Relaxed structures from a DFT study of these cases:
- an O vacancy with added 2 H near the interface of amorphous HfO2 on amorphous InGaZn4O7
- an O vacancy near the interface of amorphous HfO2 on amorphous InGaZn4O7

They can include metastable forms and reference structures, such as a clean host or a free molecule. Learned potentials proposed many of the starting structures, and made any amorphous part.

A periodic cell (Ga11H2Hf40In11O156Zn44, charge +4), relaxed in r2SCAN:
264
Lattice="11 0 0 0 11 0 0 0 26.5684" pbc="T T T"
O 4.448 8.595 0.061
O 2.964 6.45 0.613
O 10.962 7.138 0.585
In 1.508 2.569 0.818
O 6.791 9.012 0.905
O 9.728 9.527 0.914
Zn 0.147 10.834 1.049
Zn 7.315 7.139 1.092
O 6.162 5.575 1.304
Zn 2.857 8.38 1.292
O 1.89 9.998 1.319
Zn 5.852 1.824 1.458
O 1.272 4.508 1.467
O 5.156 10.998 1.521
In 7.987 10.564 1.569
Zn 4.385 5.959 1.93
O 10.847 1.607 2.004
Zn 3.31 0.07 2.129
Zn 10.153 7.936 2.194
O 7.761 1.477 2.308
Zn 5.533 9.197 2.441
O 2.6 1.868 2.473
O 5.342 3.29 2.607
O 8.874 4.148 2.619
Ga 9.278 2.389 2.725
Zn 6.904 4.37 2.66
O 8.399 7.254 2.776
O 4.251 7.832 2.775
Zn 1.42 5.162 3.239
O 3.396 5.465 3.618
O 7.011 9.97 3.591
Zn 0.946 1.845 3.698
O 0.061 6.487 3.687
In 3.683 3.218 3.761
O 10.208 9.155 3.966
O 3.93 10.553 4.013
In 9.027 5.68 4.085
Zn 8.14 8.62 4.341
Zn 5.735 0.188 4.418
Ga 3.631 7.168 4.409
O 9.899 1.897 4.485
O 1.672 3.509 4.483
O 7.074 4.859 4.601
O 2.141 8.341 4.583
Zn 10.027 10.961 4.635
Ga 0.358 7.918 4.807
O 4.989 2.021 5.03
O 1.187 0.294 5.088
Ga 2.652 10.043 5.159
Zn 6.309 3.346 5.42
O 8.189 7.198 5.657
O 4.851 7.281 5.819
O 9.938 4.901 5.876
Zn 0.931 4.581 5.987
Zn 6.515 6.137 6.016
Zn 9.428 3.017 6.072
O 8.816 10.557 6.102
O 2.119 6.004 6.419
O 5.911 10.808 6.484
O 10.973 7.92 6.613
Ga 1.074 1.285 6.657
Zn 4.571 1.282 6.745
O 7.644 2.439 6.796
O 5.309 4.512 6.817
Zn 5.189 8.957 6.864
O 3.184 9.522 6.894
Ga 7.572 0.537 6.998
O 0.294 2.886 7.026
Zn 3.9 5.752 7.077
Zn 9.977 9.526 7.202
In 9.351 6.488 7.294
O 2.764 1.162 7.406
Zn 1.802 7.545 7.617
O 0.185 0.06 7.775
O 7.518 5.556 8.034
In 6.48 3.696 8.402
Ga 2.518 10.407 8.447
O 5.109 2.061 8.507
O 6.095 8.314 8.501
O 9.117 8.393 8.61
O 10.566 5.504 8.745
O 3.448 6.821 8.727
O 7.692 0.281 8.837
Zn 0.309 3.704 8.834
O 1.509 8.917 9.026
Zn 3.223 2.359 9.105
Ga 0.128 0.792 9.464
Zn 5.653 0.612 9.611
O 4.096 10.258 9.638
O 2.096 3.809 9.699
In 6.626 6.484 9.674
Zn 4.378 8.298 9.696
O 1.959 0.803 9.793
O 10.212 2.31 9.829
In 7.445 9.365 9.847
In 10.639 8.676 10.002
O 5.212 4.938 10.1
Zn 8.161 1.459 10.432
O 7.226 3.171 10.442
In 3.156 5.559 10.36
Ga 10.194 5.789 10.49
O 10.638 10.614 10.749
O 8.363 6.073 10.916
O 6.059 8.072 11.045
O 6.67 0.019 11.141
O 3.989 2.142 11.146
O 0.371 7.079 11.089
In 3.259 0.169 11.373
Zn 5.476 3.423 11.434
O 8.819 8.839 11.389
O 3.63 7.418 11.514
H 0.914 10.279 11.537
Zn 8.344 4.234 11.666
O 10.436 4.427 11.7
Zn 10.607 2.475 11.803
Zn 2.321 3.027 11.758
Zn 1.879 7.981 12.037
O 1.687 9.971 12.122
Zn 9.325 10.508 12.236
O 8.979 1.458 12.312
O 2.372 4.897 12.278
Zn 8.33 7.355 12.542
Ga 5.118 7.713 12.63
O 1.119 1.879 12.815
Zn 6.393 10.924 13.036
Zn 0.5 5.498 13.097
O 4.289 0.018 13.254
O 5.258 4.094 13.27
O 6.605 6.947 13.457
H 3.865 0.847 13.551
O 8.299 4.064 13.578
O 1.411 7.235 13.716
Zn 3.537 4.856 13.812
O 10.219 9.911 13.842
O 6.604 1.699 13.872
O 9.602 6.579 13.871
Zn 1.001 10.818 13.891
Ga 8.362 2.254 13.951
Zn 6.657 5.07 14.092
O 3.225 2.69 14.204
O 7.226 9.622 14.186
O 4.486 8.194 14.339
Zn 10.702 8.085 14.384
O 0.066 4.236 14.621
Hf 5.07 2.467 14.908
Hf 1.327 2.674 14.908
O 2.279 9.769 15.012
O 9.399 1.461 15.213
Zn 4.248 10.102 15.258
Hf 9.386 5.163 15.403
Hf 2.509 7.684 15.401
Hf 8.793 10.345 15.383
O 3.116 5.73 15.452
Hf 6.595 7.863 15.482
O 1.006 0.893 15.557
O 7.413 5.928 15.684
O 4.782 0.882 16.099
O 5.221 3.974 16.114
O 0.651 7.756 16.14
O 8.203 3.688 16.192
O 8.429 8.399 16.163
O 7.551 0.485 16.51
O 10.359 9.91 16.531
O 5.62 9.303 16.64
O 2.009 3.338 16.673
O 5.483 6.737 16.961
Hf 1.374 10.34 16.95
O 9.844 6.014 17.152
O 2.923 8.807 17.183
Hf 8.787 2.055 17.333
Hf 3.466 4.709 17.25
Hf 6.753 4.817 17.495
Hf 10.156 8.032 17.526
Hf 5.927 0.214 17.713
O 2.086 0.793 18.018
O 10.296 3.496 17.964
O 10.314 0.986 18.223
Hf 4.525 7.991 18.169
O 3.058 6.35 18.331
O 7.394 3.06 18.444
Hf 1.004 2.382 18.476
O 5.023 4.403 18.555
O 0.418 9.401 18.634
O 7.79 5.966 18.817
O 7.682 0.563 18.943
O 8.791 8.765 18.914
O 4.989 9.895 18.95
O 5.108 1.545 19.126
O 2.506 3.86 19.051
Hf 9.717 5.141 19.213
O 0.3 6.873 19.289
Hf 9.465 10.692 19.623
O 5.677 7.453 19.807
Hf 4.281 3.25 20.106
Hf 1.902 5.688 20.095
Hf 7.741 7.682 20.275
O 0.84 1.908 20.42
O 0.268 4.467 20.38
Hf 1.148 8.799 20.396
Hf 4.447 0.007 20.536
Hf 7.388 2.132 20.468
O 8.847 3.74 20.475
O 2.5 10.322 20.545
O 2.787 7.574 20.697
O 9.185 1.261 20.869
O 9.127 6.449 20.966
O 5.969 3.531 21.093
O 10.983 10.375 21.051
O 3.477 1.685 21.238
O 3.498 4.894 21.241
O 6.278 0.544 21.335
O 8.443 9.598 21.285
Hf 10.362 2.871 21.523
Hf 4.752 7.441 21.669
Hf 1.696 0.718 21.889
O 4.788 9.502 21.868
O 6.798 8.028 22.128
O 0.055 8.059 22.085
O 1.336 5.915 22.301
O 5.77 5.946 22.597
O 7.681 2.504 22.68
Hf 6.683 10.076 22.654
O 1.522 3.106 22.768
Hf 10.049 6.17 22.751
Hf 9.99 9.911 22.847
O 10.885 1.119 22.926
Hf 6.474 4.112 23.042
O 10.252 4.13 23.108
Hf 2.759 4.541 23.125
O 1.709 9.75 23.052
O 3.657 7.405 23.38
O 8.197 5.487 23.538
Hf 1.64 7.705 23.454
O 4.542 3.511 23.604
O 8.339 10.829 23.608
O 9.021 8.065 23.668
O 2.393 1.012 23.844
Hf 7.104 7.135 24.104
O 5.742 0.642 24.202
Hf 0.516 2.401 24.517
O 6.166 8.963 24.465
Hf 7.739 1.506 24.614
O 0.044 6.764 24.576
O 2.445 5.716 24.771
O 10.785 9.725 24.774
Hf 4.091 1.895 24.857
Zn 9.137 4.108 24.874
O 7.167 3.548 25.006
O 9.552 2.103 25.052
Hf 1.886 10.419 25.07
O 5.645 6.093 25.217
O 2.157 8.395 25.313
Hf 3.946 7.116 25.441
O 2.383 3.011 25.48
O 10.987 4.12 25.692
Hf 9.896 8.145 25.693
O 3.707 0.046 25.782
O 8.186 7.138 25.91
Hf 5.594 10.201 26.036
O 0.848 0.932 26.065
O 7.283 0.423 26.304
Zn 5.924 4.397 26.289
O 5.05 2.641 26.42
Hf 1.088 5.667 26.367

A periodic cell (Ga11H2Hf40In11O156Zn44, charge +4), relaxed in r2SCAN:
264
Lattice="11 0 0 0 11 0 0 0 26.5684" pbc="T T T"
O 4.445 8.578 0.06
O 2.963 6.446 0.626
O 10.948 7.111 0.564
In 1.524 2.541 0.84
O 6.79 9.019 0.939
O 9.755 9.513 0.908
Zn 7.313 7.153 1.108
Zn 0.195 10.8 1.092
O 6.187 5.567 1.31
Zn 2.89 8.38 1.32
O 5.171 0.013 1.501
Zn 5.878 1.834 1.456
O 1.268 4.491 1.475
O 1.898 9.966 1.504
In 8.018 10.571 1.55
Zn 4.417 5.992 1.934
O 10.886 1.598 2.031
Zn 3.346 0.082 2.167
Zn 10.182 7.933 2.179
O 7.809 1.492 2.278
O 2.65 1.886 2.49
Zn 5.558 9.261 2.504
O 5.409 3.28 2.646
Ga 9.317 2.394 2.74
O 8.924 4.159 2.655
Zn 6.951 4.392 2.682
O 8.434 7.265 2.788
O 4.313 7.844 2.798
Zn 1.473 5.194 3.225
O 3.445 5.495 3.64
O 7.087 10.025 3.614
Zn 0.992 1.851 3.71
O 0.127 6.561 3.656
In 3.731 3.239 3.777
O 10.229 9.231 3.997
O 4.06 10.552 4.014
In 9.092 5.708 4.101
Zn 8.18 8.63 4.328
Ga 3.71 7.197 4.445
Zn 5.825 0.247 4.48
O 9.922 1.911 4.517
O 1.714 3.541 4.483
O 7.132 4.909 4.622
O 2.233 8.39 4.655
Zn 9.972 10.996 4.726
Ga 0.429 8.004 4.766
O 1.332 0.369 5.09
O 5.038 2.07 5.087
Ga 2.771 10.107 5.18
Zn 6.356 3.405 5.448
O 8.265 7.252 5.684
O 10.021 4.96 5.886
O 4.939 7.354 5.86
Zn 1.027 4.645 5.991
Zn 9.511 3.07 6.094
Zn 6.604 6.188 6.059
O 8.871 10.605 6.295
O 2.24 6.036 6.464
O 5.989 10.87 6.519
Ga 1.2 1.387 6.631
O 0.08 7.951 6.573
Zn 4.684 1.36 6.839
O 7.725 2.513 6.848
O 5.405 4.579 6.857
Zn 5.257 9.025 6.938
O 3.316 9.678 6.93
O 0.379 2.964 7.021
Ga 7.601 0.629 7.108
Zn 4.02 5.838 7.138
Zn 10.191 9.562 7.23
In 9.447 6.561 7.308
O 2.853 1.295 7.478
Zn 1.925 7.636 7.554
O 0.274 0.16 7.693
O 7.568 5.693 8.092
In 6.591 3.779 8.435
Ga 2.596 10.569 8.497
O 5.2 2.157 8.58
O 6.239 8.466 8.626
O 3.619 7.002 8.743
O 9.481 8.39 8.722
Zn 0.358 3.843 8.814
O 10.635 5.628 8.774
O 1.659 9.007 8.926
O 7.519 0.395 8.977
Zn 3.275 2.47 9.11
Ga 10.999 0.944 9.337
O 2.154 3.963 9.629
In 7.893 9.436 9.586
In 6.597 6.64 9.72
O 1.785 0.875 9.796
O 10.21 2.509 9.76
O 4 10.436 9.828
Zn 5.521 0.707 9.858
Zn 4.38 8.525 9.854
O 5.236 5.091 10.165
In 0.065 8.967 10.175
In 3.174 5.701 10.327
O 9.996 10.734 10.283
O 7.247 3.284 10.477
Ga 10.167 5.996 10.479
Zn 8.085 1.521 10.583
O 8.329 6.229 10.938
O 3.917 2.216 11.077
O 0.297 7.237 11.215
O 5.924 8.359 11.253
Zn 5.438 3.48 11.368
O 6.498 0.481 11.528
In 2.818 0.395 11.587
Zn 2.296 3.203 11.648
O 3.554 7.445 11.556
O 8.523 9.041 11.581
Zn 10.637 2.631 11.705
Zn 8.351 4.362 11.681
O 10.402 4.579 11.664
O 1.398 9.9 12.018
O 2.349 5.012 12.239
Zn 9.589 10.63 12.211
O 9.099 1.549 12.34
Zn 1.884 8.037 12.26
Zn 6.833 9.8 12.384
O 1.178 1.915 12.631
Zn 8.293 7.353 12.629
H 5.022 0.291 12.722
Ga 5 7.624 12.712
H 6.593 1.271 12.865
Zn 0.486 5.496 13.107
O 5.199 3.964 13.238
O 4.207 0.267 13.266
O 6.505 6.814 13.448
O 8.257 4.067 13.576
O 6.658 1.644 13.815
Zn 3.49 4.797 13.782
O 1.373 7.151 13.841
O 10.116 9.815 13.849
O 9.529 6.571 13.929
Zn 0.977 10.556 13.859
Ga 8.432 2.277 13.988
Zn 6.555 4.942 14.129
O 3.066 2.825 14.235
O 7.144 9.434 14.223
O 4.445 8.132 14.426
Zn 10.675 8.02 14.466
O 10.957 4.157 14.551
Hf 4.891 2.266 14.755
Hf 1.204 2.584 14.857
O 2.279 9.612 15.002
Zn 4.232 10.096 15.046
O 9.402 1.397 15.238
O 1.024 0.738 15.408
Hf 9.324 5.114 15.408
O 3.094 5.638 15.436
Hf 8.7 10.254 15.377
Hf 2.499 7.581 15.545
Hf 6.524 7.766 15.521
O 7.343 5.839 15.697
O 5.146 3.735 16.044
O 4.715 0.754 16.063
O 8.159 3.6 16.157
O 0.623 7.741 16.222
O 8.37 8.33 16.204
O 7.477 0.434 16.468
O 10.291 9.863 16.511
O 1.839 3.256 16.642
O 5.604 9.191 16.71
Hf 1.323 10.271 16.92
O 5.389 6.632 16.962
Hf 3.399 4.559 17.177
O 9.808 5.968 17.152
Hf 8.719 1.978 17.331
O 2.859 8.774 17.271
Hf 6.677 4.725 17.474
Hf 10.084 7.992 17.542
Hf 5.862 0.127 17.686
O 1.998 0.753 17.96
O 10.212 3.442 17.963
O 10.259 0.942 18.211
O 2.964 6.239 18.208
Hf 4.481 7.928 18.192
O 7.346 3.011 18.443
Hf 0.927 2.338 18.461
O 4.952 4.317 18.504
O 0.318 9.403 18.643
O 7.727 5.886 18.792
O 7.647 0.518 18.912
O 8.724 8.724 18.923
O 2.46 3.774 19.014
O 4.957 9.829 18.977
O 5.05 1.475 19.102
Hf 9.649 5.075 19.199
O 0.279 6.872 19.29
Hf 9.436 10.642 19.613
O 5.65 7.381 19.805
Hf 1.875 5.645 20.015
Hf 4.234 3.19 20.082
O 0.234 4.432 20.345
Hf 7.694 7.631 20.273
O 0.802 1.873 20.42
Hf 1.116 8.749 20.361
Hf 7.351 2.083 20.457
O 8.803 3.693 20.474
O 2.463 10.284 20.517
Hf 4.412 10.961 20.532
O 2.804 7.535 20.567
O 9.152 1.217 20.859
O 9.092 6.405 20.943
O 10.955 10.338 21.046
O 5.924 3.482 21.074
O 3.437 1.643 21.229
O 3.455 4.857 21.187
O 6.244 0.505 21.332
O 8.405 9.558 21.286
Hf 10.327 2.834 21.519
Hf 4.712 7.409 21.658
Hf 1.665 0.675 21.869
O 4.753 9.464 21.877
O 0.029 8.041 22.074
O 6.76 7.988 22.125
O 1.316 5.919 22.274
O 5.716 5.907 22.588
O 7.653 2.472 22.666
Hf 10.018 6.151 22.73
Hf 6.653 10.038 22.651
O 1.5 3.119 22.792
Hf 9.948 9.884 22.826
O 10.868 1.101 22.921
Hf 6.438 4.08 23.02
O 1.72 9.725 23.03
O 10.216 4.122 23.08
Hf 2.74 4.555 23.09
O 3.601 7.357 23.356
O 8.16 5.47 23.519
Hf 1.59 7.689 23.462
O 4.509 3.49 23.598
O 8.307 10.805 23.599
O 8.991 8.039 23.657
O 2.374 1.008 23.826
Hf 7.076 7.11 24.108
O 5.717 0.628 24.216
Hf 0.51 2.376 24.525
O 6.142 8.943 24.466
Hf 7.721 1.487 24.602
O 0.014 6.736 24.565
O 10.78 9.683 24.735
Zn 9.12 4.085 24.847
O 2.425 5.687 24.778
Hf 4.074 1.887 24.867
O 9.538 2.084 25.035
O 7.146 3.531 24.987
Hf 1.873 10.409 25.026
O 5.617 6.082 25.221
O 2.145 8.391 25.314
Hf 3.916 7.107 25.438
O 2.365 2.97 25.516
O 10.97 4.101 25.68
Hf 9.881 8.123 25.68
O 3.678 0.025 25.784
O 8.162 7.134 25.91
Hf 5.579 10.192 26.045
O 0.841 0.884 26.073
O 7.286 0.402 26.292
Zn 5.922 4.391 26.288
O 5.041 2.64 26.428
Hf 1.076 5.633 26.37

A periodic cell (Ga11H2Hf40In11O156Zn44, charge +4), relaxed in r2SCAN:
264
Lattice="11 0 0 0 11 0 0 0 26.5684" pbc="T T T"
O 4.34 8.562 0.182
O 10.89 7.098 0.537
O 2.92 6.437 0.647
In 1.449 2.487 0.891
O 9.688 9.485 0.85
O 6.702 8.97 0.97
Zn 7.298 7.12 1.108
Zn 0.147 10.755 1.08
O 6.141 5.554 1.293
Zn 5.851 1.793 1.497
O 1.241 4.454 1.498
Zn 2.814 8.324 1.472
O 1.82 9.92 1.561
In 7.96 10.503 1.572
O 5.108 10.98 1.561
O 10.839 1.541 2.033
Zn 4.387 5.975 1.975
Zn 3.272 0.019 2.239
Zn 10.147 7.926 2.181
O 7.775 1.438 2.262
O 2.602 1.835 2.513
O 5.369 3.259 2.624
O 8.889 4.114 2.624
Zn 5.498 9.145 2.583
Zn 6.915 4.368 2.667
Ga 9.274 2.348 2.753
O 8.403 7.235 2.767
O 4.218 7.771 2.901
Zn 1.429 5.14 3.256
O 3.41 5.396 3.611
O 0.097 6.524 3.639
O 7.032 9.96 3.601
Zn 0.948 1.815 3.752
In 3.704 3.191 3.783
O 10.21 9.181 3.931
In 9.07 5.673 4.082
O 3.993 10.522 4.066
Zn 8.183 8.642 4.393
Zn 5.783 0.203 4.455
O 9.912 1.871 4.509
O 1.687 3.497 4.479
O 7.12 4.837 4.603
Ga 3.551 7.044 4.566
O 2.157 8.371 4.606
Zn 10.055 10.942 4.736
Ga 0.371 7.965 4.771
O 1.256 0.296 5.131
O 5.01 2.018 5.068
Ga 2.713 10.034 5.226
Zn 6.354 3.329 5.436
O 8.28 7.184 5.648
O 4.939 7.252 5.836
O 10.045 4.921 5.85
Zn 1.049 4.644 5.976
Zn 6.607 6.118 6.027
Zn 9.524 3.039 6.098
O 2.323 6.101 6.224
O 8.842 10.437 6.163
O 5.964 10.795 6.463
O 0.056 7.939 6.588
Ga 1.158 1.306 6.695
Zn 4.653 1.268 6.809
O 7.731 2.395 6.789
O 5.363 4.458 6.851
Zn 5.271 8.943 6.851
Ga 7.625 0.484 7.035
O 0.426 2.949 6.99
O 3.248 9.497 6.963
Zn 4.032 5.779 7.125
In 9.476 6.525 7.296
Zn 10.1 9.533 7.348
O 2.832 1.118 7.482
Zn 1.917 7.683 7.527
O 0.11 0.202 7.742
O 7.635 5.497 7.923
In 6.589 3.615 8.385
O 6.199 8.343 8.479
O 5.2 2 8.566
Ga 2.623 10.438 8.586
O 10.717 5.548 8.705
O 3.489 6.909 8.676
O 9.304 8.354 8.741
Zn 0.388 3.738 8.804
O 7.613 0.259 8.875
O 1.472 9.028 8.952
Zn 3.304 2.316 9.131
Ga 0.127 0.846 9.463
In 6.772 6.476 9.525
O 2.203 3.839 9.594
Zn 4.516 8.354 9.668
Zn 5.701 0.549 9.764
O 10.293 2.428 9.816
O 4.119 10.28 9.816
O 1.926 0.802 9.892
In 7.69 9.364 9.899
O 5.308 4.972 10.022
In 3.226 5.601 10.266
In 10.839 8.839 10.252
O 7.301 3.083 10.42
O 10.053 10.776 10.444
Zn 8.291 1.354 10.488
Ga 10.345 5.861 10.452
O 8.479 6.024 10.808
O 6.325 7.985 10.955
O 3.994 2.169 11.117
O 0.552 7.095 11.09
Zn 5.507 3.43 11.283
O 6.774 10.956 11.312
O 3.791 7.358 11.492
O 8.98 8.776 11.542
In 3.194 0.263 11.647
Zn 2.278 3.085 11.589
Zn 8.452 4.197 11.578
O 10.554 4.469 11.657
Zn 10.631 2.501 11.781
O 2.435 4.929 12.135
O 1.783 9.839 12.115
Zn 2.078 7.924 12.214
Zn 9.367 10.538 12.33
Ga 5.351 7.579 12.432
O 9.084 1.502 12.453
Zn 8.367 7.213 12.461
O 1.19 1.982 12.789
H 6.949 1.794 12.975
Zn 0.593 5.391 13.076
O 5.306 3.926 13.193
Zn 6.199 10.57 13.174
O 4.396 0.504 13.487
O 8.355 4.055 13.467
O 6.65 6.78 13.47
Zn 3.549 4.772 13.648
O 1.371 7.076 13.784
O 10.384 9.828 13.839
O 6.884 1.683 13.938
O 9.519 6.509 13.887
O 5.132 8.749 13.851
Zn 1.288 10.271 13.927
Zn 6.732 4.907 14.084
H 4.149 8.846 14.106
Ga 8.733 2.39 14.202
Zn 10.669 7.961 14.233
O 7.57 9.622 14.216
O 3.04 2.913 14.42
Hf 4.912 2.354 14.629
O 0.059 4.158 14.609
O 2.819 9.064 14.723
Hf 1.086 2.412 14.846
O 10.055 1.383 15.137
O 3.186 5.712 15.236
Zn 3.664 10.73 15.259
Hf 6.777 7.914 15.407
Hf 9.081 10.281 15.404
O 1.692 0.457 15.482
Hf 9.542 5.287 15.511
O 7.481 5.791 15.712
Hf 2.191 7.402 15.752
O 8.634 3.426 15.91
O 5.181 3.885 16.009
O 0.264 7.023 16.089
O 4.854 1.004 16.173
O 8.583 8.34 16.152
O 7.804 0.559 16.379
O 10.718 9.58 16.427
O 5.79 9.325 16.636
O 1.713 3.3 16.671
O 5.557 6.858 16.817
Hf 3.32 4.605 16.957
O 2.643 9.041 17.305
Hf 8.883 2.107 17.417
Hf 6.508 5.003 17.428
Hf 1.29 10.57 17.38
O 9.546 5.911 17.498
Hf 6.054 0.226 17.565
O 2.997 6.538 17.577
Hf 10.169 7.915 17.66
O 10.52 0.923 18.015
Hf 4.507 8.158 17.961
O 2.246 1.044 18.235
O 10.173 3.444 18.35
O 7.579 3.458 18.373
O 4.778 4.503 18.424
Hf 0.992 2.543 18.547
O 7.748 0.741 18.811
O 8.612 8.783 18.76
O 0.136 9.526 18.836
O 4.866 10.076 18.76
O 7.363 6.067 18.938
O 2.283 4.109 19.05
O 5.282 1.67 19.164
O 0.459 7.099 19.298
Hf 9.074 4.956 19.364
O 5.44 7.666 19.708
Hf 9.425 10.617 19.66
Hf 4.184 3.357 20.042
Hf 7.563 7.801 20.229
Hf 1.615 5.698 20.274
Hf 4.34 0.077 20.395
O 2.395 10.384 20.442
O 0.743 2.094 20.511
Hf 7.176 2.061 20.509
Hf 1.092 8.818 20.496
O 10.806 4.757 20.672
O 2.687 7.517 20.676
O 9.077 1.275 20.801
O 8.482 3.718 20.834
O 8.915 6.52 20.896
O 3.371 1.75 21.093
O 5.824 3.556 21.08
O 8.52 9.522 21.127
O 3.416 4.936 21.215
O 10.923 10.454 21.152
O 6.178 0.444 21.292
Hf 10.181 2.821 21.604
Hf 4.607 7.478 21.627
O 4.542 9.567 21.824
Hf 1.617 0.756 21.865
O 10.95 8.01 22.071
O 6.634 8.181 22.105
O 1.276 5.898 22.355
O 5.728 5.981 22.496
Hf 10.006 6.032 22.602
O 7.418 2.359 22.72
Hf 9.791 9.841 22.836
O 10.837 1.237 22.926
O 1.597 3.21 22.923
Hf 6.272 10.157 22.852
Hf 6.451 4.131 23.022
O 1.708 9.694 22.958
O 10.186 4.028 23.227
Hf 2.84 4.633 23.168
O 3.528 7.275 23.339
O 8.136 5.492 23.452
Hf 1.509 7.691 23.496
O 8.137 10.793 23.522
O 8.869 8.109 23.643
O 4.542 3.518 23.666
O 2.377 0.99 23.779
Hf 7.013 7.14 24.027
O 5.587 0.564 24.228
Hf 0.468 2.451 24.549
O 10.9 6.708 24.501
O 5.872 8.857 24.53
Hf 7.668 1.482 24.659
O 10.746 9.642 24.678
O 2.378 5.705 24.845
Hf 4.001 1.911 24.924
O 9.478 2.036 25.048
O 7.173 3.572 24.998
Zn 9.084 4.107 24.963
Hf 1.819 10.423 24.981
O 5.552 6.048 25.146
O 2.128 8.417 25.292
Hf 3.887 7.139 25.466
O 2.338 2.943 25.598
Hf 9.804 8.094 25.653
O 3.586 0.043 25.828
O 10.908 4.082 25.767
O 8.076 7.123 25.861
O 0.783 0.866 26.039
Hf 5.457 10.157 26.172
O 7.212 0.322 26.28
Zn 5.898 4.4 26.28
O 5.11 2.588 26.403
Hf 1.048 5.617 26.439
